Relaxed structures from a DFT study of CH2C(NH)NH2 adsorbed on Ni/Si-terminated NiSi(111)

They can include metastable forms and reference structures, such as a clean host or a free molecule. Learned potentials proposed many of the starting structures, and made any amorphous part.

A slab (C2H5N2Ni42Si48), relaxed in rev-vdW-DF2 with the first 51 atoms held:
99
Lattice="12.2077 0 0 -3.6401 9.4845 0 0 0 25" pbc="T T F"
Si 10.925 0.632 6
Si 5.643 3.794 6
Si 0.36 6.955 6
Ni 10.224 2.833 6.214
Ni 4.942 5.995 6.214
Ni -0.341 9.156 6.214
Si 5.426 0.475 6.349
Si 0.144 3.637 6.349
Si 7.069 6.798 6.349
Si 1.746 1.488 6.425
Si 8.671 4.65 6.425
Si 3.389 7.811 6.425
Ni 3.874 2.291 6.56
Ni -1.409 5.453 6.56
Ni 5.516 8.614 6.56
Si 8.455 1.331 6.774
Si 3.172 4.492 6.774
Si -2.11 7.654 6.774
Ni 6.365 2.25 7.511
Ni 1.083 5.412 7.511
Ni 8.008 8.573 7.511
Ni -0.119 1.743 7.78
Ni 6.806 4.905 7.78
Ni 1.523 8.066 7.78
Si 9.998 2.662 8.517
Si 4.716 5.824 8.517
Si -0.567 8.985 8.517
Ni 2.372 1.702 8.731
Ni 9.297 4.863 8.731
Ni 4.015 8.025 8.731
Si 6.102 0.357 8.942
Si 4.499 2.505 8.866
Si 0.82 3.518 8.942
Si -0.783 5.667 8.866
Si 7.745 6.68 8.942
Si 6.142 8.828 8.866
Ni 8.229 1.16 9.077
Ni 2.947 4.321 9.077
Ni -2.336 7.483 9.077
Si 0.603 0.2 9.291
Si 7.528 3.361 9.291
Si 2.246 6.522 9.291
Ni 10.721 1.119 10.028
Ni 5.438 4.28 10.028
Ni 0.156 7.441 10.028
Ni 4.236 0.612 10.296
Ni -1.046 3.773 10.296
Ni 5.879 6.934 10.296
Si 2.147 1.531 11.033
Si 9.072 4.692 11.033
Si 3.789 7.854 11.033
Ni 6.73 0.569 11.242
Ni 8.385 6.885 11.191
Ni 1.425 3.725 11.27
Si 8.867 1.358 11.43
Si 3.571 4.488 11.414
Si -1.7 7.674 11.414
Si 5.191 2.368 11.498
Si -0.114 5.544 11.458
Si 6.821 8.685 11.482
Ni 0.381 0.009 11.578
Ni 7.326 3.192 11.603
Ni 2.025 6.33 11.577
Si -0.329 2.22 11.76
Si 6.623 5.4 11.752
Si 1.33 8.552 11.79
Ni 4.48 6.282 12.517
Ni -0.787 9.455 12.544
Ni 9.726 3.142 12.65
Ni -1.998 5.775 12.84
Ni 4.939 8.896 12.836
Ni 3.305 2.596 12.867
Si 6.573 0.264 13.634
Si 8.197 6.626 13.565
Ni 5.757 2.504 13.749
Si 1.254 3.398 13.668
Ni 0.466 5.655 13.673
Ni 7.364 8.818 13.725
Ni -0.477 1.801 13.914
Ni 6.413 4.991 13.89
Si 2.601 6.343 13.923
Si -2.697 9.465 13.937
Si 9.506 1.172 13.996
Si 4.228 4.383 14.034
Si -1.038 7.535 14.018
Ni 1.167 8.162 13.982
Si 4.217 0.888 14.245
Si 7.901 3.052 14.187
Si -1.1 4.09 14.215
Si 5.843 7.176 14.244
N 8.17 3.848 15.879
C 10.593 4.042 16.113
H 7.274 4.263 16.165
C 9.228 4.533 16.32
H 10.67 2.983 16.401
H -0.877 4.635 16.671
H 8.159 6.216 16.808
N 9.037 5.713 16.94
H -2.363 6.265 17.212

A slab (C2H5N2Ni42Si48), relaxed in rev-vdW-DF2 with the first 51 atoms held:
99
Lattice="12.2077 0 0 -3.6401 9.4845 0 0 0 25" pbc="T T F"
Si 10.925 0.632 6
Si 5.643 3.794 6
Si 0.36 6.955 6
Ni 10.224 2.833 6.214
Ni 4.942 5.995 6.214
Ni -0.341 9.156 6.214
Si 5.426 0.475 6.349
Si 0.144 3.637 6.349
Si 7.069 6.798 6.349
Si 1.746 1.488 6.425
Si 8.671 4.65 6.425
Si 3.389 7.811 6.425
Ni 3.874 2.291 6.56
Ni -1.409 5.453 6.56
Ni 5.516 8.614 6.56
Si 8.455 1.331 6.774
Si 3.172 4.492 6.774
Si -2.11 7.654 6.774
Ni 6.365 2.25 7.511
Ni 1.083 5.412 7.511
Ni 8.008 8.573 7.511
Ni -0.119 1.743 7.78
Ni 6.806 4.905 7.78
Ni 1.523 8.066 7.78
Si 9.998 2.662 8.517
Si 4.716 5.824 8.517
Si -0.567 8.985 8.517
Ni 2.372 1.702 8.731
Ni 9.297 4.863 8.731
Ni 4.015 8.025 8.731
Si 6.102 0.357 8.942
Si 4.499 2.505 8.866
Si 0.82 3.518 8.942
Si -0.783 5.667 8.866
Si 7.745 6.68 8.942
Si 6.142 8.828 8.866
Ni 8.229 1.16 9.077
Ni 2.947 4.321 9.077
Ni -2.336 7.483 9.077
Si 0.603 0.2 9.291
Si 7.528 3.361 9.291
Si 2.246 6.522 9.291
Ni 10.721 1.119 10.028
Ni 5.438 4.28 10.028
Ni 0.156 7.441 10.028
Ni 4.236 0.612 10.296
Ni -1.046 3.773 10.296
Ni 5.879 6.934 10.296
Si 2.147 1.531 11.033
Si 9.072 4.692 11.033
Si 3.789 7.854 11.033
Ni 6.728 0.562 11.191
Ni 1.45 3.725 11.209
Ni 8.331 6.897 11.31
Si 8.854 1.384 11.394
Si 3.589 4.529 11.43
Si -1.712 7.657 11.42
Si 6.808 8.722 11.393
Si 5.17 2.364 11.51
Si -0.115 5.526 11.507
Ni 0.398 0.018 11.572
Ni 7.302 3.161 11.553
Ni 2.02 6.342 11.584
Si -0.318 2.242 11.781
Si 6.58 5.369 11.805
Si 1.327 8.555 11.794
Ni -0.781 9.464 12.535
Ni 4.457 6.333 12.615
Ni 9.698 3.091 12.717
Ni 4.941 8.979 12.767
Ni 3.281 2.62 12.864
Ni -2.015 5.76 12.869
Si 6.564 0.35 13.555
Si 1.263 3.486 13.6
Ni 7.441 8.797 13.566
Ni 0.404 5.706 13.739
Si 8.154 6.549 13.697
Ni 5.716 2.577 13.754
Si 0.966 0.046 13.944
Ni -0.462 1.851 13.95
Si 7.783 3.461 13.873
Si 4.15 4.421 14.039
Ni 6.303 5.145 14.019
Si 2.526 6.399 13.958
Si -1.071 7.576 14.017
Ni 1.135 8.22 13.992
Si 9.582 1.055 14.106
Si 5.798 7.407 14.248
Si 4.198 0.928 14.267
Si -1.068 4.056 14.301
N 5.054 7.837 15.89
C 9.221 0.748 16.051
H 4.374 7.122 16.176
C 4.697 9.08 16.256
H 10.227 0.543 16.44
H 8.815 1.66 16.51
H 2.726 8.617 16.578
N 3.48 9.278 16.787
H 6.826 0.743 16.997

A slab (C2H5N2Ni42Si48), relaxed in rev-vdW-DF2 with the first 51 atoms held:
99
Lattice="12.2077 0 0 -3.6401 9.4845 0 0 0 25" pbc="T T F"
Si 10.925 0.632 6
Si 5.643 3.794 6
Si 0.36 6.955 6
Ni 10.224 2.833 6.214
Ni 4.942 5.995 6.214
Ni -0.341 9.156 6.214
Si 5.426 0.475 6.349
Si 0.144 3.637 6.349
Si 7.069 6.798 6.349
Si 1.746 1.488 6.425
Si 8.671 4.65 6.425
Si 3.389 7.811 6.425
Ni 3.874 2.291 6.56
Ni -1.409 5.453 6.56
Ni 5.516 8.614 6.56
Si 8.455 1.331 6.774
Si 3.172 4.492 6.774
Si -2.11 7.654 6.774
Ni 6.365 2.25 7.511
Ni 1.083 5.412 7.511
Ni 8.008 8.573 7.511
Ni -0.119 1.743 7.78
Ni 6.806 4.905 7.78
Ni 1.523 8.066 7.78
Si 9.998 2.662 8.517
Si 4.716 5.824 8.517
Si -0.567 8.985 8.517
Ni 2.372 1.702 8.731
Ni 9.297 4.863 8.731
Ni 4.015 8.025 8.731
Si 6.102 0.357 8.942
Si 4.499 2.505 8.866
Si 0.82 3.518 8.942
Si -0.783 5.667 8.866
Si 7.745 6.68 8.942
Si 6.142 8.828 8.866
Ni 8.229 1.16 9.077
Ni 2.947 4.321 9.077
Ni -2.336 7.483 9.077
Si 0.603 0.2 9.291
Si 7.528 3.361 9.291
Si 2.246 6.522 9.291
Ni 10.721 1.119 10.028
Ni 5.438 4.28 10.028
Ni 0.156 7.441 10.028
Ni 4.236 0.612 10.296
Ni -1.046 3.773 10.296
Ni 5.879 6.934 10.296
Si 2.147 1.531 11.033
Si 9.072 4.692 11.033
Si 3.789 7.854 11.033
Ni 6.724 0.551 11.236
Ni 1.442 3.727 11.222
Ni 8.366 6.898 11.245
Si 8.863 1.345 11.416
Si 3.562 4.509 11.403
Si -1.7 7.668 11.416
Si 5.172 2.365 11.454
Si -0.095 5.529 11.505
Si 6.817 8.703 11.471
Ni 0.379 0.01 11.584
Ni 7.32 3.165 11.573
Ni 2.045 6.342 11.591
Si 6.648 5.387 11.725
Si -0.301 2.235 11.795
Si 1.293 8.554 11.788
Ni 9.787 3.135 12.543
Ni 4.485 6.251 12.58
Ni -0.829 9.467 12.554
Ni 4.914 8.914 12.83
Ni 3.306 2.621 12.851
Ni -1.985 5.778 12.859
Si 6.524 0.232 13.619
Si 1.298 3.464 13.637
Ni 5.767 2.48 13.673
Ni 0.531 5.736 13.724
Si 8.197 6.652 13.664
Ni 7.342 8.835 13.711
Si 0.907 0.064 13.947
Ni 6.571 4.964 13.876
Si 9.522 1.206 14.004
Ni -0.5 1.88 13.982
Si 7.901 3.092 13.961
Si 4.38 4.316 13.97
Si 2.66 6.763 13.997
Si -1.114 7.556 14.049
Ni 1.024 8.283 13.98
Si 4.163 0.976 14.245
Si -1.022 4.107 14.212
Si 5.782 7.225 14.247
N 3.824 4.884 15.516
C 3.572 6.302 15.748
C 4.87 7.112 15.932
H 3.643 4.287 16.326
H 4.641 8.145 16.252
H 1.765 6.074 16.689
H 5.487 6.636 16.713
N 2.706 6.428 16.898
H 2.615 7.404 17.188

A slab (C2H5N2Ni42Si48), relaxed in rev-vdW-DF2 with the first 51 atoms held:
99
Lattice="12.2077 0 0 -3.6401 9.4845 0 0 0 25" pbc="T T F"
Si 10.925 0.632 6
Si 5.643 3.794 6
Si 0.36 6.955 6
Ni 10.224 2.833 6.214
Ni 4.942 5.995 6.214
Ni -0.341 9.156 6.214
Si 5.426 0.475 6.349
Si 0.144 3.637 6.349
Si 7.069 6.798 6.349
Si 1.746 1.488 6.425
Si 8.671 4.65 6.425
Si 3.389 7.811 6.425
Ni 3.874 2.291 6.56
Ni -1.409 5.453 6.56
Ni 5.516 8.614 6.56
Si 8.455 1.331 6.774
Si 3.172 4.492 6.774
Si -2.11 7.654 6.774
Ni 6.365 2.25 7.511
Ni 1.083 5.412 7.511
Ni 8.008 8.573 7.511
Ni -0.119 1.743 7.78
Ni 6.806 4.905 7.78
Ni 1.523 8.066 7.78
Si 9.998 2.662 8.517
Si 4.716 5.824 8.517
Si -0.567 8.985 8.517
Ni 2.372 1.702 8.731
Ni 9.297 4.863 8.731
Ni 4.015 8.025 8.731
Si 6.102 0.357 8.942
Si 4.499 2.505 8.866
Si 0.82 3.518 8.942
Si -0.783 5.667 8.866
Si 7.745 6.68 8.942
Si 6.142 8.828 8.866
Ni 8.229 1.16 9.077
Ni 2.947 4.321 9.077
Ni -2.336 7.483 9.077
Si 0.603 0.2 9.291
Si 7.528 3.361 9.291
Si 2.246 6.522 9.291
Ni 10.721 1.119 10.028
Ni 5.438 4.28 10.028
Ni 0.156 7.441 10.028
Ni 4.236 0.612 10.296
Ni -1.046 3.773 10.296
Ni 5.879 6.934 10.296
Si 2.147 1.531 11.033
Si 9.072 4.692 11.033
Si 3.789 7.854 11.033
Ni 1.447 3.722 11.189
Ni 8.375 6.888 11.211
Ni 6.69 0.568 11.294
Si 8.851 1.335 11.42
Si 5.165 2.395 11.399
Si 3.573 4.55 11.398
Si -1.692 7.696 11.431
Si -0.112 5.526 11.513
Ni 2.021 6.322 11.547
Si 6.806 8.689 11.511
Ni 0.377 0.02 11.584
Ni 7.322 3.179 11.567
Si -0.321 2.231 11.791
Si 6.609 5.402 11.79
Si 1.29 8.532 11.809
Ni 9.781 3.145 12.537
Ni 2.8 0.02 12.63
Ni 4.415 6.256 12.735
Ni 3.291 2.663 12.77
Ni -2 5.784 12.863
Ni 4.895 8.928 12.874
Si 1.253 3.487 13.54
Ni 5.798 2.511 13.571
Si 8.191 6.658 13.603
Si 6.483 0.262 13.68
Ni 7.331 8.88 13.741
Ni 0.447 5.745 13.758
Si 2.495 6.713 13.839
Si 7.895 3.229 13.938
Si 0.884 0.114 13.967
Si 9.476 1.256 14.016
Ni -0.534 1.909 13.986
Ni 6.471 5.033 13.975
Si -1.144 7.585 14.039
Ni 0.995 8.343 14.028
Si 4.347 4.224 14.081
Si 4.113 1.125 14.276
Si -1.089 4.106 14.275
Si 5.858 7.24 14.308
N 3.592 4.105 15.787
H 3.036 4.936 16.022
C 3.787 1.676 16.15
C 3.099 2.972 16.299
H 4.815 1.754 16.535
H 3.253 0.88 16.689
H 1.277 3.78 16.79
N 1.924 3.007 16.952
H 1.503 2.134 17.255

A slab (C2H5N2Ni42Si48), relaxed in rev-vdW-DF2 with the first 51 atoms held:
99
Lattice="12.2077 0 0 -3.6401 9.4845 0 0 0 25" pbc="T T F"
Si 10.925 0.632 6
Si 5.643 3.794 6
Si 0.36 6.955 6
Ni 10.224 2.833 6.214
Ni 4.942 5.995 6.214
Ni -0.341 9.156 6.214
Si 5.426 0.475 6.349
Si 0.144 3.637 6.349
Si 7.069 6.798 6.349
Si 1.746 1.488 6.425
Si 8.671 4.65 6.425
Si 3.389 7.811 6.425
Ni 3.874 2.291 6.56
Ni -1.409 5.453 6.56
Ni 5.516 8.614 6.56
Si 8.455 1.331 6.774
Si 3.172 4.492 6.774
Si -2.11 7.654 6.774
Ni 6.365 2.25 7.511
Ni 1.083 5.412 7.511
Ni 8.008 8.573 7.511
Ni -0.119 1.743 7.78
Ni 6.806 4.905 7.78
Ni 1.523 8.066 7.78
Si 9.998 2.662 8.517
Si 4.716 5.824 8.517
Si -0.567 8.985 8.517
Ni 2.372 1.702 8.731
Ni 9.297 4.863 8.731
Ni 4.015 8.025 8.731
Si 6.102 0.357 8.942
Si 4.499 2.505 8.866
Si 0.82 3.518 8.942
Si -0.783 5.667 8.866
Si 7.745 6.68 8.942
Si 6.142 8.828 8.866
Ni 8.229 1.16 9.077
Ni 2.947 4.321 9.077
Ni -2.336 7.483 9.077
Si 0.603 0.2 9.291
Si 7.528 3.361 9.291
Si 2.246 6.522 9.291
Ni 10.721 1.119 10.028
Ni 5.438 4.28 10.028
Ni 0.156 7.441 10.028
Ni 4.236 0.612 10.296
Ni -1.046 3.773 10.296
Ni 5.879 6.934 10.296
Si 2.147 1.531 11.033
Si 9.072 4.692 11.033
Si 3.789 7.854 11.033
Ni 6.722 0.584 11.24
Ni 1.425 3.704 11.245
Ni 8.365 6.878 11.22
Si 8.868 1.35 11.42
Si 3.566 4.495 11.416
Si -1.714 7.663 11.407
Si 5.161 2.385 11.482
Si -0.127 5.528 11.485
Si 6.808 8.681 11.514
Ni -3.267 9.46 11.514
Ni 7.297 3.172 11.592
Ni 2.03 6.327 11.584
Si 1.368 8.55 11.71
Si -0.357 2.211 11.816
Si 6.617 5.391 11.792
Ni 4.508 6.287 12.529
Ni 9.743 3.16 12.564
Ni -0.834 9.416 12.646
Ni 3.268 2.595 12.863
Ni -1.989 5.835 12.92
Ni 4.935 8.933 12.868
Si 6.544 0.283 13.64
Si 1.243 3.421 13.641
Si 8.187 6.639 13.628
Si 0.856 0.403 13.717
Ni 5.689 2.482 13.735
Ni 0.488 5.652 13.7
Ni 1.276 8.093 13.845
Ni 7.384 8.88 13.76
Si 9.436 1.247 14.045
Si 7.823 3.197 13.958
Si 4.239 4.368 14.016
Ni 6.427 5.02 13.98
Si 2.63 6.262 13.96
Ni -0.631 1.993 14.051
Si -0.893 7.497 14.052
Si 4.151 0.853 14.243
Si -1.129 4.168 14.27
Si 5.839 7.23 14.261
N -1.461 8.009 15.764
H -2.365 7.601 16.027
C 3.684 0.454 16.128
C -1.212 9.188 16.341
H 0.901 9.32 16.443
H 3.683 1.387 16.71
H -3.121 9.439 17.05
N 1.492 0.248 17.143
H 1.642 1.185 17.501
